Relaxed surfaces of Zn4B2O7 (F4132)

Miller indices refer to the conventional cell with roughly a = 10.4 Å. A slab's termination, or an adsorbate's site, needn't be the most stable one. Unless it was free, the lattice is the bulk crystal's, which may come from another functional.

A (100) slab (8 B, 28 O and 16 Zn atoms), relaxed in r2SCAN:
52
Lattice="7.3957 0 0 0 7.3957 0 0 0 24.3992" pbc="T T F"
B 3.56 0.001 5.932
O 3.125 1.187 5.942
O 3.996 6.211 5.942
Zn 2.885 1.818 7.761
Zn 4.236 5.576 7.76
O 3.561 3.698 8.315
O 3.56 0 8.549
O 1.046 2.303 8.485
O 6.076 5.094 8.481
O 6.186 1.872 9.334
O 0.937 5.524 9.331
B 0.183 1.737 9.399
Zn 5.179 3.536 9.396
Zn 1.945 3.861 9.398
B 6.939 5.661 9.395
Zn 5.047 0.294 9.891
Zn 2.073 7.102 9.894
O 0.71 1.041 10.465
O 6.413 6.356 10.46
O 3.561 0.001 11.174
O 2.375 3.093 11.226
O 4.751 4.302 11.224
Zn 0.015 1.619 12.231
Zn 3.409 1.618 12.173
O 5.409 2.213 12.203
B 5.411 3.595 12.2
B 1.713 3.801 12.199
O 1.711 5.183 12.196
Zn 3.713 5.777 12.168
Zn 7.107 5.778 12.226
O 1.053 3.094 13.175
O 6.073 4.303 13.173
O 7.259 7.395 13.225
O 2.715 1.039 13.939
O 4.407 6.355 13.934
Zn 5.771 0.294 14.506
Zn 1.35 7.101 14.508
B 3.241 1.735 15.004
Zn 5.643 3.535 15.001
Zn 1.481 3.86 15.003
B 3.881 5.659 15
O 4.635 1.872 15.068
O 2.488 5.523 15.065
O 7.258 0 15.85
O 2.379 2.302 15.918
O 4.744 5.092 15.914
O 7.259 3.698 16.084
Zn 0.538 1.819 16.639
Zn 6.583 5.577 16.638
B 7.258 -0.001 18.468
O 0.298 1.185 18.457
O 6.823 6.209 18.457

A (100) slab (8 B, 28 O and 16 Zn atoms), relaxed in r2SCAN with the first 21 atoms held:
52
Lattice="7.3957 0 0 0 7.3957 0 0 0 24.0649" pbc="T T F"
Zn 1.593 0 10.711
Zn 5.803 0 10.711
B 3.698 1.849 10.892
O 5.074 1.849 10.892
O 2.322 5.547 10.892
B 3.698 5.547 10.892
Zn 1.593 3.698 11.073
Zn 5.803 3.698 11.073
O 3.01 2.537 11.865
O 4.386 4.859 11.865
O 0 3.698 12.2
O 1.161 0.688 12.534
O 6.235 6.708 12.534
Zn 0 2.105 13.326
Zn 0 5.291 13.326
B 1.849 0 13.507
B 5.547 0 13.507
O 5.547 1.376 13.507
O 1.849 6.019 13.507
Zn 3.698 2.105 13.688
Zn 3.698 5.291 13.688
O 3.698 0 6.881
O 2.508 2.867 7.353
O 4.888 4.529 7.353
Zn 3.799 1.581 7.723
Zn 3.597 5.815 7.723
O 5.612 2.383 8.086
O 1.784 5.013 8.086
B 1.854 3.621 8.205
B 5.541 3.775 8.205
Zn 7.249 1.766 8.778
Zn 0.147 5.63 8.778
O 1.149 3.065 9.306
O 6.246 4.331 9.306
O 0 0 9.568
O 2.996 1.139 9.983
O 4.4 6.257 9.983
O 2.54 0.683 14.493
O 4.856 6.713 14.493
O 3.698 3.698 14.895
O 0.613 2.549 15.164
O 6.783 4.847 15.164
Zn 5.489 3.491 15.583
Zn 1.907 3.905 15.583
Zn 5.372 0.05 16.25
B 0.122 1.846 16.277
B 7.274 5.549 16.277
Zn 2.024 7.346 16.25
O 6.103 1.871 16.406
O 1.293 5.525 16.406
O 0.926 1.195 17.112
O 6.469 6.201 17.112

A (211) slab (20 B, 70 O and 40 Zn atoms), relaxed in r2SCAN:
130
Lattice="7.3957 0 0 0 18.1158 0 0 0 24.6148" pbc="T T F"
O 6.383 5.008 6.979
B 6.111 3.779 7.101
O 5.852 2.564 7.275
O 2.103 6.426 7.443
O 4.818 10.566 7.637
O 1.656 15.341 7.67
Zn 1.87 8.258 7.757
O 2.386 10.137 7.781
O 1.059 1.455 7.868
Zn 3.425 14.5 7.936
O 5.599 14.787 7.91
Zn 0.348 5.882 8.004
Zn 5.877 8.966 8.015
B 3.702 9.838 7.965
O 0.06 12.233 7.992
Zn 0.053 14.114 7.957
O 7.334 7.865 8.168
B 7.382 1.023 8.35
Zn 3.156 5.26 8.401
O 3.98 8.541 8.455
O 3.459 3.495 8.664
Zn 1.595 11.661 8.891
Zn 5.898 11.7 8.867
O 3.218 12.783 8.901
O 6.398 0.544 9.02
B 5.346 15.524 9.041
B 1.515 15.677 9.042
Zn 4.973 2.376 9.123
O 4.047 15.928 9.189
Zn 2.162 2.277 9.278
O 1.583 16.96 9.55
O 0.848 4.818 9.68
O 1.19 14.583 9.792
O 6.056 3.898 9.975
O 6.141 9.813 10.036
B 0.02 3.769 10.059
Zn 0.032 8.228 10.092
B 3.82 12.863 10.145
O 6.249 15.726 10.056
O 3.647 1.258 10.182
O 3.662 6.067 10.234
O 5.193 12.937 10.181
Zn 3.454 17.471 10.171
Zn 3.631 7.97 10.358
O 1.852 8.848 10.419
Zn 7.234 17.354 10.353
O 0.587 2.596 10.503
O 1.094 11.066 10.818
Zn 5.281 5.369 10.996
O 6.761 6.732 11.118
Zn 2.16 5.266 11.156
B 1.826 9.99 11.219
B 5.514 9.824 11.273
O 3.101 12.81 11.307
Zn 5.943 14.302 11.404
Zn 1.709 14.195 11.57
O 4.867 8.686 11.705
Zn 3.758 2.026 11.946
O 4.521 16.984 11.911
O 5.564 10.926 12.087
O 0.044 18.063 12.143
O 2.517 3.625 12.206
Zn 7.374 1.89 12.256
B 0.05 6.793 12.307
O 1.43 6.793 12.307
O 2.478 15.851 12.307
B 3.867 15.851 12.307
O 2.517 9.962 12.409
Zn 7.374 11.697 12.359
O 5.564 2.661 12.528
O 0.044 13.64 12.472
Zn 3.758 11.561 12.669
O 4.521 14.719 12.704
O 4.867 4.901 12.91
Zn 1.709 17.507 13.044
Zn 5.943 17.401 13.211
O 3.101 0.776 13.308
B 5.514 3.763 13.342
B 1.826 3.597 13.395
O 6.761 6.854 13.496
Zn 2.16 8.321 13.458
Zn 5.281 8.218 13.619
O 1.094 2.521 13.796
O 0.587 10.991 14.112
O 1.852 4.739 14.196
Zn 3.631 5.617 14.257
Zn 7.234 14.349 14.262
O 5.193 0.65 14.434
O 3.662 7.519 14.381
O 3.647 12.329 14.432
Zn 3.454 14.231 14.443
B 3.82 0.724 14.47
Zn 0.032 5.359 14.523
O 6.141 3.774 14.579
O 6.056 9.689 14.64
B 0.02 9.818 14.555
O 6.249 15.976 14.559
O 1.19 17.12 14.823
O 0.848 8.768 14.935
O 1.583 14.742 15.065
Zn 2.162 11.31 15.337
O 4.047 15.775 15.425
Zn 4.973 11.21 15.492
O 6.398 13.043 15.595
B 1.515 16.026 15.573
B 5.346 16.179 15.574
O 3.218 0.804 15.714
Zn 1.595 1.926 15.724
Zn 5.898 1.887 15.747
O 3.459 10.091 15.951
O 3.98 5.046 16.16
Zn 3.156 8.327 16.214
B 7.382 12.564 16.264
O 7.334 5.721 16.447
O 0.06 1.354 16.623
B 3.702 3.749 16.65
Zn 5.877 4.621 16.6
Zn 0.348 7.705 16.611
O 1.059 12.132 16.747
O 5.599 16.915 16.705
Zn 3.425 17.202 16.679
Zn 0.053 17.589 16.657
O 2.386 3.449 16.833
Zn 1.87 5.329 16.858
O 1.656 16.362 16.945
O 4.818 3.02 16.977
O 2.103 7.161 17.171
O 5.852 11.022 17.34
B 6.111 9.808 17.514
O 6.383 8.579 17.636

A (331) slab (20 B, 70 O and 40 Zn atoms), relaxed in r2SCAN with the first 51 atoms held:
130
Lattice="7.3957 0 0 3.6979 16.1186 0 0 0 26.9703" pbc="T T F"
O 4.386 1.105 11.156
O 8.557 9.164 11.156
Zn 2.105 5.338 11.35
Zn 5.291 5.338 11.35
O 3.698 4.242 11.609
O 2.537 7.27 11.602
O 5.547 13.682 11.769
B 3.698 11.029 11.909
O 5.074 11.029 11.909
O 5.547 8.375 12.049
O 7.396 1.697 12.209
O 9.933 14.787 12.216
Zn 1.593 0.6 12.467
Zn 5.803 0.6 12.467
O 8.084 4.833 12.662
Zn 7.396 8.718 12.716
O 8.557 12.893 12.662
Zn 3.698 8.366 12.799
O 3.01 10.239 12.802
O 6.019 5.938 13.109
B 7.396 5.938 13.109
B 5.547 13.998 13.109
B 9.245 13.998 13.109
O 3.01 1.638 13.415
Zn 3.698 3.511 13.418
Zn 7.396 3.159 13.501
O 8.084 7.044 13.555
O 4.859 15.103 13.555
Zn 5.803 11.277 13.75
Zn 8.989 11.277 13.75
O 7.396 10.18 14.008
O 6.235 13.208 14.002
O 5.547 3.502 14.168
B 3.698 0.848 14.308
O 5.074 0.848 14.308
O 9.245 14.313 14.448
O 2.537 4.607 14.615
O 3.698 7.635 14.608
Zn 2.105 6.539 14.867
Zn 5.291 6.539 14.867
O 1.161 2.713 15.062
O 4.386 10.772 15.062
Zn 3.698 14.657 15.116
O 3.01 0.059 15.201
Zn 7.396 14.305 15.199
B 1.849 3.818 15.508
B 5.547 3.818 15.508
B 3.698 11.877 15.508
O 9.717 11.877 15.508
O 6.708 7.576 15.815
Zn 7.396 9.449 15.817
O 1.334 3.141 7.228
O 1.715 0.831 7.75
Zn 2.283 4.553 7.835
O 3.786 5.574 7.811
O 4.085 8.916 7.848
O 5.016 0.541 7.878
B 1.667 2.124 8.071
Zn 5.323 4.594 8.18
B 3.846 10.168 8.181
O 2.587 10.811 8.32
O 6.879 5.809 8.359
O 4.88 11.098 8.461
B 5.596 1.518 8.583
Zn 3.649 7.28 8.586
O 5.002 2.796 8.701
Zn 3.585 12.485 8.673
Zn 7.388 7.638 8.779
Zn 9.268 15.245 8.934
Zn 4.689 15.968 9.115
O 3.54 14.292 9.211
O 1.829 7.832 9.346
O 6.711 1.193 9.383
B 7.468 5.13 9.424
O 1.928 2.559 9.471
O 1.399 5.236 9.6
O 6.256 8.775 9.804
O 7.458 11.816 9.938
Zn 5.945 10.737 10.033
Zn 8.968 10.735 9.973
Zn 3.69 2.718 10.222
O 6.665 4.37 10.259
O 4.922 6.89 10.259
O 7.899 14.981 10.274
Zn 7.58 2.571 10.398
B 3.606 0.029 10.697
O 2.228 0.098 10.735
B 5.555 8.011 10.709
B 1.855 8.076 10.704
O 3.061 11.823 10.975
Zn 7.369 13.272 11.064
Zn 3.723 13.725 11.103
Zn 3.492 9.174 15.799
O 4.975 4.97 16.014
O 4.339 13.003 16.006
Zn 1.599 1.128 16.093
Zn 5.694 1.075 16.179
O 7.374 0.078 16.314
O 6.198 3.001 16.427
O 8.858 6.868 16.649
B 7.507 6.878 16.705
O 9.163 9.473 16.707
O 1.743 4.133 16.85
O 7.307 13.579 17.023
O 6.415 10.417 17.135
Zn 9.067 12.705 17.249
Zn 7.295 4.255 17.339
O 4.662 8.732 17.433
Zn 5.717 12.438 17.403
B 5.209 10.004 17.614
O 4.663 0.445 17.736
Zn 3.551 4.44 17.663
O 6.923 6.124 17.739
O 2.364 0.85 17.918
Zn 5.21 6.945 17.862
Zn 3.732 15.221 17.862
B 3.671 1.422 17.956
B 9.137 9.92 18.019
Zn 6.84 15.158 17.976
O 3.949 2.703 18.128
O 4.462 10.998 18.168
Zn 2.471 7.431 18.293
O 8.899 11.202 18.411
O 3.713 6.083 18.549
O 10.135 13.794 18.6
O 5.069 14.082 18.794
O 2.132 9.091 19.057
B 3.904 13.421 19.343
Zn 3.082 11.056 19.588
O 3.889 12.562 20.352

A (311) slab (16 B, 56 O and 32 Zn atoms), relaxed in r2SCAN with the first 43 atoms held:
104
Lattice="7.3957 0 0 -3.6979 12.2644 0 0 0 26.1511" pbc="T T F"
O 4.386 5.497 10.71
O -1.849 9.347 10.71
O -2.537 11.629 10.71
O 3.01 1.322 10.894
O 0 6.69 10.903
O 2.322 4.46 11.297
B 3.698 4.46 11.297
B -1.849 10.592 11.297
B 1.849 10.592 11.297
O 0 2.23 11.691
O 3.01 7.597 11.7
O 4.386 3.422 11.884
Zn -1.593 6.209 11.922
Zn 1.593 6.209 11.922
O 1.161 9.555 11.884
O 1.849 11.837 11.884
Zn 0 0.309 12.031
Zn 3.698 0.154 12.358
O -1.161 10.799 12.471
O -2.322 7.805 12.874
B 3.698 7.805 12.874
O -1.161 4.81 13.277
Zn 0 3.191 13.39
Zn 3.698 3.036 13.717
Zn -1.593 9.4 13.826
Zn 1.593 9.4 13.826
O 1.849 3.772 13.864
O 1.161 6.055 13.864
O -3.01 12.187 13.864
O 3.01 8.012 14.048
O 3.698 1.115 14.057
B 1.849 5.017 14.451
B 5.547 5.017 14.451
O 2.322 11.149 14.451
B 3.698 11.149 14.451
O 0 8.92 14.845
O 6.708 2.022 14.854
O 4.859 3.98 15.038
O -1.849 6.262 15.038
O -3.01 10.112 15.038
Zn 2.105 0.635 15.075
Zn 5.291 0.635 15.075
Zn 0 6.998 15.185
O 1.636 3.401 6.733
Zn 3.32 2.465 7.243
O 5.578 2.709 7.205
Zn 0.044 2.11 7.517
O 0.775 11.07 7.71
O -0.899 6.736 7.838
O 0.083 0.281 7.886
B 1.496 4.058 7.947
Zn 0.984 7.245 7.882
Zn -2.02 8.234 8.023
O -1.351 10.039 7.978
B 0.055 10.041 8.1
B 5.268 3.608 8.173
O 3.998 4.124 8.154
O 1.603 5.441 8.223
O 2.945 1.052 8.524
O 3.6 7.703 8.549
Zn -2.074 11.783 8.613
Zn 2.215 11.836 8.629
O 0.621 8.901 8.735
Zn 3.583 5.839 8.873
O 1.113 3.23 8.963
O 6.088 3.899 9.248
Zn -0.439 5.571 9.288
O 5.044 1.144 9.667
B 3.68 1.159 9.682
Zn 3.574 8.769 10.143
O 2.528 10.391 10.138
Zn -0.018 8.629 10.577
Zn 5.771 2.616 10.695
Zn 1.63 2.687 10.693
Zn 3.71 6.824 15.434
O 2.487 5.276 15.646
B 0.024 2.213 16.016
O 1.401 2.154 16.075
Zn 0.261 10.144 16.275
O -1.042 11.556 16.409
Zn 3.728 9.567 16.874
O 5.006 0.261 16.993
Zn 5.253 3.7 17.01
Zn 2.179 3.829 16.984
O 0.144 7.009 17.149
O -0.592 2.452 17.235
O 3.682 7.575 17.288
O 1.887 10.226 17.278
B -1.736 11.354 17.622
B -0.029 5.695 17.669
B 1.993 11.555 17.736
Zn 3.485 1.204 17.773
O 3.676 3.037 17.8
O -1.326 5.295 17.829
O -2.186 10.14 17.941
O 1.125 5.087 18.067
Zn 2.028 6.961 18.058
Zn -2.037 7.149 18.107
O 1.898 0.267 18.396
Zn 0.128 1.063 18.38
O 2.742 11.881 18.789
O -1.178 7.7 19.737
O 1.343 7.729 19.728
B 0.083 7.746 19.767
